Relaxed crystal structures

CsCu2Sc3Te6 (C2/m), relaxed in r2SCAN:
{"group": "C2/m", "cell": {"a": 17.944, "b": 4.173, "c": 10.37, "beta": 113.44}, "sites": [["Cs", "2a", 0, 0, 0], ["Cu", "4i", 0.2749, 0, 0.084], ["Sc", "2c", 0, 0, 0.5], ["Sc", "4i", 0.2877, 0, 0.3642], ["Te", "4i", 0.1412, 0, 0.4257], ["Te", "4i", 0.2971, 0, 0.8522], ["Te", "4i", 0.4265, 0, 0.2874]]}

YCuZn2Te4 (R3m), relaxed in r2SCAN:
{"group": "R3m", "cell": {"a": 4.333, "c": 41.917}, "sites": [["Te", "3a", 0, 0, 0], ["Zn", "3a", 0, 0, 0.0641], ["Te", "3a", 0, 0, 0.4172], ["Zn", "3a", 0, 0, 0.4813], ["Te", "3a", 0, 0, 0.8348], ["Cu", "3a", 0, 0, 0.8961], ["Te", "3a", 0, 0, 0.2476], ["Y", "3a", 0, 0, 0.6254]]}

YCuZn3Te5 (P3m1), relaxed in r2SCAN:
{"group": "P3m1", "cell": {"a": 4.332, "c": 17.494}, "sites": [["Te", "1a", 0, 0, 0], ["Zn", "1a", 0, 0, 0.1529], ["Te", "1b", "1/3", "2/3", 0.2007], ["Zn", "1b", "1/3", "2/3", 0.3537], ["Te", "1c", "2/3", "1/3", 0.4025], ["Zn", "1c", "2/3", "1/3", 0.5556], ["Te", "1a", 0, 0, 0.6044], ["Cu", "1a", 0, 0, 0.7509], ["Te", "1b", "1/3", "2/3", 0.7946], ["Y", "1c", "2/3", "1/3", 0.9009]]}

LuCuZn3Te5 (P3m1), relaxed in r2SCAN:
{"group": "P3m1", "cell": {"a": 4.311, "c": 17.447}, "sites": [["Te", "1a", 0, 0, 0], ["Zn", "1a", 0, 0, 0.1536], ["Te", "1b", "1/3", "2/3", 0.2021], ["Zn", "1b", "1/3", "2/3", 0.3556], ["Te", "1c", "2/3", "1/3", 0.4051], ["Zn", "1c", "2/3", "1/3", 0.5586], ["Te", "1a", 0, 0, 0.6081], ["Cu", "1a", 0, 0, 0.7545], ["Te", "1b", "1/3", "2/3", 0.8014], ["Lu", "1c", "2/3", "1/3", 0.9045]]}

CaTe (Fm-3m), no spin, relaxed in r2SCAN:
{"group": "Fm-3m", "cell": {"a": 6.381}, "sites": [["Ca", "4a", 0, 0, 0], ["Te", "4b", 0.5, 0.5, 0.5]]}

CuBe3GaTe5 (P1), relaxed in r2SCAN:
{"group": "P1", "cell": {"a": 7.106, "b": 7.101, "c": 5.806, "alpha": 65.83, "beta": 65.9, "gamma": 80.31}, "sites": [["Cu", "1a", 0, 0, 0], ["Ga", "1a", 0.2036, 0.595, 0.5919], ["Be", "1a", 0.4123, 0.1959, 0.2003], ["Be", "1a", 0.6052, 0.8018, 0.7944], ["Be", "1a", 0.8003, 0.3932, 0.3922], ["Te", "1a", 0.3177, 0.9125, 0.1277], ["Te", "1a", 0.5197, 0.4935, 0.754], ["Te", "1a", 0.6951, 0.0984, 0.3615], ["Te", "1a", 0.8876, 0.6938, 0.9604], ["Te", "1a", 0.1009, 0.2886, 0.5255]]}
